Relaxed structures: YSb on AlSb(001)

The contact is strained to fit the semiconductor's face, in one or more orientations, and the learned potential PET-MAD chose the terminations. DFT then relaxed each cell, with the semiconductor's middle held.

A periodic cell with two interfaces (Al16Sb26Y10), relaxed in r2SCAN:
52
Lattice="4.3701 4.3701 0 -4.3701 4.3701 0 2.1824 -2.2019 40.2706" pbc="T T T"
Al -2.185 2.185 0.773
Al 2.185 2.185 0.773
Sb -2.185 4.37 2.318
Sb 2.185 4.37 2.318
Al 0 0 3.863
Al 0 4.37 3.863
Sb 0 2.185 5.408
Sb 0 6.555 5.408
Al -2.185 2.184 6.948
Al 2.185 2.183 6.939
Sb -2.186 4.375 8.481
Sb 2.185 4.362 8.481
Al -0.001 -0.003 10.03
Al -0.001 4.367 10.03
Sb -0.249 2.182 11.579
Sb 0.246 6.552 11.579
Al 2.184 2.18 12.502
Sb 2.184 4.285 14.588
Sb -2.186 4.449 14.589
Y -0.08 2.182 14.708
Y 0.077 6.553 14.708
Sb -0.03 2.181 17.796
Y 2.184 4.34 17.769
Y -2.186 4.391 17.77
Sb 0.029 6.549 17.796
Sb 2.181 -0.001 20.902
Y -0.002 2.181 20.902
Y 4.371 2.178 20.902
Sb 2.189 4.36 20.901
Y 2.157 -0.008 24.036
Sb 4.372 2.145 24.006
Sb 0 2.209 24.007
Y 2.215 4.361 24.035
Y 4.368 2.098 27.097
Y 0.001 2.256 27.098
Sb 2.102 -0.009 27.218
Sb 2.267 4.363 27.217
Al -0.002 -0.01 29.304
Sb 4.368 1.927 30.227
Sb -0.002 2.422 30.229
Al -2.187 2.172 31.777
Al 2.183 2.171 31.777
Sb 2.178 -0.014 33.326
Sb 2.187 4.356 33.326
Al -0.003 4.353 34.863
Al 4.367 4.353 34.863
Sb -0.003 2.168 36.408
Sb 4.368 2.168 36.408
Al 2.182 2.168 37.953
Al 2.182 6.538 37.953
Sb 2.182 -0.017 39.498
Sb 2.182 4.353 39.498
